Relaxed surfaces of CaPtSb (F-43m)

Miller indices refer to the conventional cell with roughly a = 6.6 Å. A slab's termination, or an adsorbate's site, needn't be the most stable one. Unless it was free, the lattice is the bulk crystal's, which may come from another functional.

A (110) slab (7 Ca, 7 Pt and 7 Sb atoms), relaxed in r2SCAN+rVV10:
21
Lattice="4.6531 0 0 0 6.5804 0 0 0 28.9792" pbc="T T F"
Ca 0 0.214 7.114
Sb 0 3.332 7.479
Pt 2.327 1.996 7.714
Pt 0 5.225 9.325
Sb 2.327 0.179 9.667
Ca 2.327 3.519 10.051
Ca 0 6.23 12.044
Pt 2.327 1.411 12.136
Sb 0 2.901 12.299
Ca 2.327 3.073 14.49
Pt 0 4.721 14.49
Sb 2.327 6.371 14.49
Sb 0 2.901 16.681
Pt 2.327 1.411 16.843
Ca 0 6.23 16.935
Ca 2.327 3.519 18.928
Sb 2.327 0.179 19.313
Pt 0 5.225 19.654
Pt 2.327 1.996 21.265
Sb 0 3.332 21.5
Ca 0 0.214 21.866

A (100) slab (10 Ca, 10 Pt and 10 Sb atoms), relaxed in r2SCAN+rVV10:
30
Lattice="6.5804 0 0 0 6.5804 0 0 0 31.4711" pbc="T T F"
Pt 1.645 4.935 8.024
Ca 6.414 0.168 8.992
Ca 3.457 3.122 8.992
Sb 0.075 3.365 9.305
Sb 3.215 6.506 9.305
Pt 1.645 1.645 10.747
Pt 4.935 4.935 10.74
Sb 3.274 3.303 12.391
Sb 0.016 6.568 12.391
Ca 3.315 0.02 12.482
Ca 6.555 3.27 12.482
Pt 1.645 4.935 14.035
Pt 4.935 1.645 14.133
Ca 0.029 0 15.736
Sb 3.302 0 15.736
Ca 3.261 3.29 15.736
Sb 6.569 3.29 15.736
Pt 4.935 4.935 17.338
Pt 1.645 1.645 17.436
Ca 6.555 3.31 18.989
Ca 3.315 6.56 18.989
Sb 0.016 0.013 19.08
Sb 3.274 3.278 19.08
Pt 4.935 1.645 20.731
Pt 1.645 4.935 20.724
Sb 3.215 0.075 22.166
Sb 0.075 3.216 22.166
Ca 3.457 3.459 22.479
Ca 6.414 6.412 22.479
Pt 1.645 1.645 23.447

A (331) slab (10 Ca, 10 Pt and 10 Sb atoms), relaxed in r2SCAN+rVV10 with the first 12 atoms held:
30
Lattice="4.6531 0 0 2.3265 10.1411 0 0 0 29.3617" pbc="T T F"
Sb 4.653 4.27 12.039
Pt 2.327 2.669 12.416
Ca 4.653 1.067 12.794
Sb 2.327 8.006 13.549
Pt 4.653 6.405 13.926
Ca 2.327 4.804 14.303
Sb 2.327 1.601 15.058
Pt 0 0 15.436
Ca 4.653 8.54 15.813
Sb 4.653 5.337 16.568
Pt 2.327 3.736 16.945
Ca 4.653 2.135 17.323
Sb 4.652 3.281 7.678
Ca 4.653 0.116 8.035
Pt 2.326 2.008 8.16
Sb 2.326 7.127 8.842
Pt 4.653 5.669 8.875
Ca 2.327 4.148 9.878
Sb 2.326 0.666 10.448
Pt 2.327 9.196 10.685
Ca 4.653 7.496 11.186
Sb 2.326 9.128 18.16
Pt 4.653 7.613 18.582
Ca 2.326 5.94 18.724
Sb 2.327 2.673 19.704
Pt 4.653 1.158 19.878
Ca 4.653 9.61 20.546
Sb 4.653 6.307 21.065
Pt 2.326 4.91 21.236
Ca 4.653 3.267 21.89

A (210) slab (10 Ca, 10 Pt and 10 Sb atoms), relaxed in r2SCAN+rVV10 with the first 12 atoms held:
30
Lattice="6.5804 0 0 -3.2902 7.3572 0 0 0 28.9986" pbc="T T F"
Pt -1.645 3.679 11.924
Ca 0 1.471 12.66
Sb 3.29 1.471 12.66
Pt 1.645 6.621 13.396
Sb 0 4.414 14.131
Ca 3.29 4.414 14.131
Pt 1.645 2.207 14.867
Sb 0 0 15.603
Ca 3.29 0 15.603
Pt -1.645 5.15 16.339
Ca 0 2.943 17.074
Sb 3.29 2.943 17.074
Pt 5.163 1.912 7.941
Ca -3.105 7.064 8.147
Sb 3.443 0.012 8.314
Pt 1.445 5.238 9.22
Ca 3.329 3.05 9.621
Sb 0.084 2.963 9.78
Pt 1.698 0.822 10.326
Sb 3.214 5.885 11.198
Ca -0.126 5.947 11.296
Pt 4.757 0.859 17.954
Ca 2.946 5.778 18.402
Sb -0.268 6.065 18.504
Pt 1.846 3.288 19.41
Sb 0.081 1.351 19.872
Ca 3.456 1.285 20.506
Pt -1.95 6.459 20.482
Ca -0.115 4.262 21.277
Sb 3.198 4.46 21.443

A (210) slab (20 Ca, 20 Pt and 20 Sb atoms), relaxed in r2SCAN+rVV10 with the first 26 atoms held:
60
Lattice="6.5804 0 0 0 14.7143 0 0 0 29.7343" pbc="T T F"
Pt 4.935 3.679 11.924
Pt 1.645 11.036 11.924
Ca 0 1.471 12.66
Sb 3.29 1.471 12.66
Sb 0 8.829 12.66
Ca 3.29 8.829 12.66
Pt 1.645 6.621 13.396
Pt 4.935 13.979 13.396
Sb 0 4.414 14.131
Ca 3.29 4.414 14.131
Ca 0 11.771 14.131
Sb 3.29 11.771 14.131
Pt 1.645 2.207 14.867
Pt 4.935 9.564 14.867
Sb 0 0 15.603
Ca 3.29 0 15.603
Ca 0 7.357 15.603
Sb 3.29 7.357 15.603
Pt 4.935 5.15 16.339
Pt 1.645 12.507 16.339
Ca 0 2.943 17.074
Sb 3.29 2.943 17.074
Sb 0 10.3 17.074
Ca 3.29 10.3 17.074
Pt 4.935 0.736 17.81
Pt 1.645 8.093 17.81
Pt 5.445 1.916 7.967
Sb 6.342 7.2 8.238
Ca 3.062 7.56 8.206
Sb 3.672 0.08 8.328
Ca 0.41 14.425 8.409
Pt 1.423 5.392 9.224
Ca 3.536 3.349 9.33
Pt 4.77 12.568 9.259
Ca 0.114 10.241 9.525
Sb 0.229 3.057 9.84
Sb 3.364 10.381 9.812
Pt 2.057 1.164 10.271
Pt 4.862 8.181 10.318
Sb 3.177 5.914 11.201
Ca 6.402 5.994 11.32
Sb 6.424 13.079 11.262
Ca 3.088 13.363 11.275
Ca 3.112 5.778 18.414
Sb 6.468 5.858 18.533
Ca 6.378 13.123 18.459
Sb 3.134 13.407 18.472
Pt 1.572 3.59 19.417
Pt 5.347 10.608 19.464
Sb 0.074 1.391 19.923
Sb 3.519 8.714 19.894
Ca 3.404 1.531 20.209
Ca 0.246 8.422 20.404
Pt 4.713 6.379 20.51
Pt 1.479 13.917 20.476
Ca 3.7 12.061 21.325
Sb 0.382 11.691 21.407
Ca 6.353 4.212 21.529
Sb 3.052 4.572 21.497
Pt 2.155 9.855 21.768

A (310) slab (10 Ca, 10 Pt and 10 Sb atoms), relaxed in r2SCAN+rVV10 with the first 9 atoms held:
30
Lattice="6.5804 0 0 0 10.4046 0 0 0 25.4246" pbc="T T F"
Ca 0 2.081 11.672
Sb 3.29 2.081 11.672
Pt 1.645 7.283 11.672
Pt 4.935 0 12.712
Sb 0 5.202 12.712
Ca 3.29 5.202 12.712
Pt 1.645 3.121 13.753
Ca 0 8.324 13.753
Sb 3.29 8.324 13.753
Sb 3.31 0.012 7.611
Ca 6.519 0.174 7.701
Ca 3.492 3.373 8.326
Sb 0.089 3.233 8.636
Pt 4.685 8.491 8.831
Pt 1.89 1.439 9.402
Ca 0.189 6.271 9.356
Sb 3.465 6.351 9.751
Pt 5.016 4.297 10.648
Sb 6.355 9.222 10.714
Ca 3.009 9.529 10.725
Ca 3.228 1.018 14.823
Sb 6.561 1.048 14.799
Pt 4.918 6.329 14.947
Pt 1.458 9.326 15.687
Sb 3.382 4.22 15.804
Ca 0.089 4.207 15.9
Pt 4.949 2.218 16.518
Sb 0.143 7.33 16.876
Ca 3.48 7.687 17
Pt 1.882 5.506 17.493

A (221) slab (10 Ca, 10 Pt and 10 Sb atoms), relaxed in r2SCAN+rVV10 with the first 10 atoms held:
30
Lattice="4.6531 0 0 0 13.9592 0 0 0 25.9874" pbc="T T F"
Pt 0 13.184 11.349
Sb 0 4.653 11.897
Ca 2.327 11.633 11.897
Pt 2.327 3.102 12.445
Ca 0 1.551 12.994
Sb 2.327 8.531 12.994
Pt 0 6.98 13.542
Ca 2.327 5.429 14.09
Sb 0 12.408 14.09
Pt 2.327 10.857 14.639
Sb 0 2.933 7.812
Pt 2.327 1.71 8.317
Ca 0 13.756 8.512
Sb 2.327 6.961 8.802
Pt 0 5.476 9.137
Ca 2.327 3.956 9.798
Sb 0 10.769 9.785
Pt 2.327 9.326 10.099
Sb 2.327 0.733 10.786
Ca 0 7.778 10.844
Ca 0 9.326 15.108
Sb 2.327 2.257 15.327
Pt 0 0.781 15.6
Sb 0 6.203 16.36
Ca 2.327 13.091 16.396
Pt 2.327 4.674 16.716
Ca 0 3.102 17.393
Sb 2.327 9.943 17.379
Pt 0 8.568 17.69
Ca 2.327 6.986 18.485

A (111) slab (4 Ca, 4 Pt and 4 Sb atoms), relaxed in r2SCAN+rVV10 with the first 6 atoms held:
12
Lattice="4.6531 0 0 -2.3265 4.0297 0 0 0 28.3173" pbc="T T F"
Sb 2.327 1.343 11.309
Pt 0 0 12.259
Ca 0 2.686 13.209
Sb 0 0 15.108
Pt 0 2.686 16.058
Ca 2.327 1.343 17.008
Sb 0 2.686 7.697
Pt 2.327 1.343 8.36
Ca 0 0 9.432
Sb 0 2.686 19.06
Pt 2.327 1.343 19.758
Ca 0 0 20.855
